Relaxed structures: P63/mcm Zr5Ge3(10-10) on F-43m ZnSe(110)

1 cell of Zr5Ge3(10-10) on 2 of ZnSe(110), with [0001] along [001]; the film is strained by +0.9% and −1.0% in the plane and +0.3% along its normal. The learned potential PET-MAD placed the film on the substrate, for up to three pairs of terminations. DFT then relaxed up to 6 Å on each side of the interface, with the rest of the substrate held and the rest of the film rigid, and the same atoms of each slab alone.

The interface (12 Ge, 20 Se, 20 Zn and 20 Zr atoms), relaxed in r2SCAN+rVV10:
72
Lattice="0 5.6447 0 -7.9828 0 0 0 0 46.08" pbc="T T F"
Se -3.995 4.357 6.953
Se -0.003 4.357 6.953
Zn -5.992 3.236 7.586
Zn -2 3.236 7.586
Zn -3.991 5.633 9.022
Zn 0.001 5.633 9.022
Se -5.988 1.408 9.123
Se -1.996 1.408 9.123
Zn -5.986 2.833 11.122
Zn -1.994 2.833 11.122
Se -3.991 4.252 11.078
Se 0 4.252 11.078
Zn -3.991 0 13.091
Zn 0 0 13.091
Se -5.987 1.411 13.091
Se -1.996 1.411 13.091
Zn -5.987 2.822 15.087
Zn -1.996 2.822 15.087
Se -3.991 4.234 15.087
Se 0 4.234 15.087
Zn -3.991 0 17.083
Zn 0 0 17.083
Se -5.987 1.411 17.083
Se -1.996 1.411 17.083
Zn -5.987 2.822 19.079
Zn -1.996 2.822 19.079
Se -3.991 4.234 19.079
Se 0 4.234 19.079
Se -6.005 1.344 21.045
Se -2.009 1.443 21.084
Zn -3.964 5.643 21.072
Zn -0.063 5.637 21.084
Zn -6.047 2.888 22.871
Se -3.995 4.179 23.021
Se -0.015 4.285 23.103
Zn -1.956 2.773 23.157
Se -1.809 1.081 24.948
Zn -4.694 5.152 25.136
Se -6.324 2.198 25.279
Zn -7.36 5.257 25.412
Zr -0.531 2.332 27.021
Zr -2.625 5.263 27.054
Zr -5.582 3.742 27.419
Zr -5.547 0.885 27.476
Ge -3.169 2.401 27.924
Ge -0.013 5.146 27.968
Ge -7.097 2.322 29.461
Ge -4.035 5.139 29.484
Zr -1.59 0.941 29.844
Zr -1.568 3.751 29.865
Zr -6.586 5.152 30.43
Zr -4.565 2.332 30.453
Zr -7.58 2.341 32.184
Ge -2.471 2.345 32.185
Zr -3.561 5.165 32.185
Ge -0.692 5.164 32.184
Zr -4.555 2.343 33.967
Zr -6.587 5.163 33.964
Zr -1.576 0.931 34.512
Zr -1.579 3.753 34.513
Ge -7.127 2.342 34.903
Ge -4.014 5.166 34.904
Ge -3.131 2.34 36.475
Ge -0.032 5.164 36.477
Zr -5.573 0.929 36.823
Zr -5.572 3.751 36.821
Zr -0.588 2.342 37.424
Zr -2.574 5.163 37.424
Zr -3.762 2.345 39.108
Zr -7.386 5.167 39.111
Ge -6.533 2.342 39.153
Ge -4.615 5.162 39.152

The strained slab of P63/mcm Zr5Ge3(10-10) alone (12 Ge and 20 Zr atoms), relaxed in r2SCAN+rVV10:
32
Lattice="0 5.6447 0 -7.9828 0 0 0 0 25.6" pbc="T T F"
Zr -0.448 2.329 6.803
Zr -2.739 5.152 6.804
Ge -3.13 2.329 7.191
Ge -0.057 5.151 7.191
Zr -5.585 0.917 7.284
Zr -5.585 3.74 7.284
Ge -7.112 2.329 9.202
Ge -4.059 5.151 9.203
Zr -1.593 0.917 9.467
Zr -1.594 3.74 9.466
Zr -4.505 2.329 10.02
Zr -6.665 5.151 10.02
Zr -7.593 2.326 11.845
Ge -2.484 2.33 11.846
Ge -0.706 5.15 11.846
Zr -3.574 5.151 11.846
Zr -4.568 2.328 13.629
Zr -6.601 5.149 13.625
Zr -1.589 0.916 14.173
Zr -1.592 3.739 14.175
Ge -7.141 2.327 14.564
Ge -4.028 5.152 14.565
Ge -3.144 2.326 16.136
Ge -0.045 5.149 16.139
Zr -5.586 0.914 16.485
Zr -5.585 3.737 16.482
Zr -0.602 2.328 17.085
Zr -2.588 5.148 17.085
Ge -6.546 2.328 18.815
Zr -3.776 2.331 18.769
Ge -4.629 5.147 18.814
Zr -7.4 5.152 18.772

The interface (12 Ge, 20 Se, 20 Zn and 20 Zr atoms), relaxed in r2SCAN+rVV10:
72
Lattice="0 5.6447 0 -7.9828 0 0 0 0 46.08" pbc="T T F"
Se -3.995 4.357 6.768
Se -0.003 4.357 6.768
Zn -5.992 3.236 7.4
Zn -2 3.236 7.4
Zn -3.991 5.633 8.836
Zn 0.001 5.633 8.836
Se -5.988 1.408 8.938
Se -1.996 1.408 8.938
Zn -5.986 2.833 10.936
Zn -1.994 2.833 10.936
Se -3.991 4.252 10.892
Se 0 4.252 10.892
Zn -3.991 0 12.906
Zn 0 0 12.906
Se -5.987 1.411 12.906
Se -1.996 1.411 12.906
Zn -5.987 2.822 14.902
Zn -1.996 2.822 14.902
Se -3.991 4.234 14.902
Se 0 4.234 14.902
Zn -3.991 0 16.897
Zn 0 0 16.897
Se -5.987 1.411 16.897
Se -1.996 1.411 16.897
Zn -5.987 2.822 18.893
Zn -1.996 2.822 18.893
Se -3.991 4.234 18.893
Se 0 4.234 18.893
Zn -0.02 0.031 20.864
Se -5.976 1.389 20.87
Se -2.006 1.432 20.887
Zn -3.97 5.634 20.907
Zn -5.953 2.871 22.773
Se -7.968 4.224 22.819
Zn -2.003 2.859 22.887
Se -3.996 4.267 22.945
Se -2.044 1.319 24.744
Zn -0.023 5.569 24.81
Se -6.183 1.571 24.891
Zn -4.039 5.278 25.237
Ge -0.461 4.464 26.961
Ge -3.512 1.79 27.165
Zr -5.923 3.128 27.198
Zr -5.932 0.298 27.34
Zr -0.876 1.702 27.334
Zr -3.021 4.538 27.988
Ge -7.02 1.741 29.567
Ge -5.191 4.499 29.643
Zr -4.122 1.691 29.744
Zr -0.051 4.551 29.656
Zr -1.129 1.717 31.373
Zr -3.151 4.528 31.457
Zr -6.129 0.3 31.972
Zr -6.132 3.122 31.973
Ge -3.69 1.714 32.363
Ge -0.593 4.536 32.363
Ge -7.683 1.711 33.926
Ge -4.585 4.537 33.927
Zr -2.14 0.301 34.319
Zr -2.142 3.123 34.317
Zr -5.124 1.711 34.87
Zr -7.147 4.531 34.869
Zr -0.123 1.709 36.616
Zr -4.163 4.534 36.615
Ge -3.048 1.712 36.665
Ge -1.24 4.534 36.663
Zr -5.127 1.712 38.475
Zr -7.144 4.539 38.469
Zr -2.14 0.303 38.974
Zr -2.146 3.123 38.974
Ge -7.705 1.715 39.338
Ge -4.567 4.537 39.336

The strained slab of P63/mcm Zr5Ge3(10-10) alone (12 Ge and 20 Zr atoms), relaxed in r2SCAN+rVV10:
32
Lattice="0 5.6447 0 -7.9828 0 0 0 0 25.6" pbc="T T F"
Ge -3.705 1.745 6.591
Ge -0.543 4.566 6.591
Zr -6.115 0.333 6.988
Zr -6.116 3.155 6.987
Zr -1.124 1.744 7.483
Zr -3.124 4.567 7.481
Ge -7.037 1.745 9.286
Zr -4.136 1.744 9.324
Ge -5.194 4.566 9.285
Zr -0.111 4.567 9.325
Zr -1.105 1.746 11.091
Zr -3.143 4.568 11.091
Zr -6.112 0.333 11.627
Zr -6.115 3.155 11.628
Ge -3.673 1.747 12.018
Ge -0.576 4.569 12.018
Ge -7.666 1.744 13.581
Ge -4.568 4.57 13.582
Zr -2.123 0.334 13.974
Zr -2.125 3.156 13.972
Zr -5.107 1.743 14.525
Zr -7.13 4.564 14.524
Ge -3.031 1.745 16.32
Zr -0.106 1.742 16.271
Zr -4.146 4.567 16.27
Ge -1.223 4.566 16.318
Zr -5.11 1.745 18.13
Zr -7.127 4.572 18.124
Zr -2.123 0.336 18.629
Zr -2.129 3.155 18.629
Ge -7.688 1.748 18.993
Ge -4.55 4.57 18.991

The interface (12 Ge, 20 Se, 20 Zn and 20 Zr atoms), relaxed in r2SCAN+rVV10:
72
Lattice="0 5.6447 0 -7.9828 0 0 0 0 46.08" pbc="T T F"
Se -3.995 4.357 6.89
Se -0.003 4.357 6.89
Zn -5.992 3.236 7.523
Zn -2 3.236 7.523
Zn -3.991 5.633 8.959
Zn 0.001 5.633 8.959
Se -5.988 1.408 9.06
Se -1.996 1.408 9.06
Se -3.991 4.252 11.015
Se 0 4.252 11.015
Zn -5.986 2.833 11.059
Zn -1.994 2.833 11.059
Zn -3.991 0 13.028
Zn 0 0 13.028
Se -5.987 1.411 13.028
Se -1.996 1.411 13.028
Zn -5.987 2.822 15.024
Zn -1.996 2.822 15.024
Se -3.991 4.234 15.024
Se 0 4.234 15.024
Zn -3.991 0 17.02
Zn 0 0 17.02
Se -5.987 1.411 17.02
Se -1.996 1.411 17.02
Zn -5.987 2.822 19.015
Zn -1.996 2.822 19.015
Se -3.991 4.234 19.015
Se 0 4.234 19.015
Se -6.017 1.342 20.936
Zn -3.971 0.006 21.01
Se -2.001 1.424 21.011
Zn -0.058 5.581 21.068
Zn -6.14 2.978 22.678
Zn -1.915 2.877 22.963
Se -4.027 4.175 22.97
Se -0.031 4.346 23.154
Se -6.035 1.653 24.75
Se -1.924 1.084 24.842
Zn -4.183 0.007 24.869
Zn -7.603 0.371 26.147
Zr -6.028 2.86 27.122
Zr -2.228 0.055 27.187
Ge -3.278 2.995 27.257
Ge -4.991 5.515 27.271
Zr -7.142 0.005 28.926
Zr -1.181 2.823 28.959
Zr -4.144 1.437 29.457
Zr -4.17 4.254 29.628
Ge -1.711 0.014 29.902
Ge -6.597 2.824 29.859
Ge -5.709 0.058 31.47
Ge -2.594 2.82 31.472
Zr -0.152 4.25 31.849
Zr -0.161 1.431 31.855
Zr -3.137 0.019 32.405
Zr -5.168 2.838 32.404
Zr -6.16 0.019 34.187
Ge -1.05 0.023 34.188
Ge -7.255 2.842 34.187
Zr -2.14 2.843 34.188
Zr -3.125 0.022 35.943
Zr -5.178 2.842 35.939
Zr -0.159 4.254 36.549
Zr -0.16 1.431 36.551
Ge -5.666 0.021 36.858
Ge -2.638 2.848 36.857
Ge -1.717 0.024 38.57
Ge -6.582 2.845 38.568
Zr -4.15 1.432 38.848
Zr -4.153 4.258 38.851
Zr -7.068 0.021 39.245
Zr -1.235 2.847 39.241

The strained slab of P63/mcm Zr5Ge3(10-10) alone (12 Ge and 20 Zr atoms), relaxed in r2SCAN+rVV10:
32
Lattice="0 5.6447 0 -7.9828 0 0 0 0 25.6" pbc="T T F"
Ge -5.073 0.061 6.76
Zr -2.296 0.061 6.842
Zr -6.082 2.884 6.842
Ge -3.305 2.884 6.76
Zr -7.164 0.061 8.501
Zr -1.214 2.884 8.501
Zr -4.189 1.472 9.097
Zr -4.189 4.295 9.097
Ge -1.737 0.061 9.473
Ge -6.642 2.884 9.473
Ge -5.745 0.06 11.034
Ge -2.633 2.884 11.035
Zr -0.197 1.473 11.431
Zr -0.198 4.295 11.432
Zr -3.174 0.062 11.976
Zr -5.205 2.881 11.974
Zr -6.197 0.062 13.758
Ge -1.087 0.066 13.758
Ge -7.292 2.885 13.758
Zr -2.177 2.886 13.758
Zr -3.162 0.065 15.514
Zr -5.215 2.885 15.509
Zr -0.197 1.474 16.121
Zr -0.196 4.297 16.12
Ge -5.702 0.064 16.429
Ge -2.675 2.891 16.428
Ge -1.754 0.067 18.14
Ge -6.619 2.888 18.139
Zr -4.187 1.475 18.419
Zr -4.19 4.301 18.422
Zr -7.105 0.063 18.816
Zr -1.272 2.89 18.812
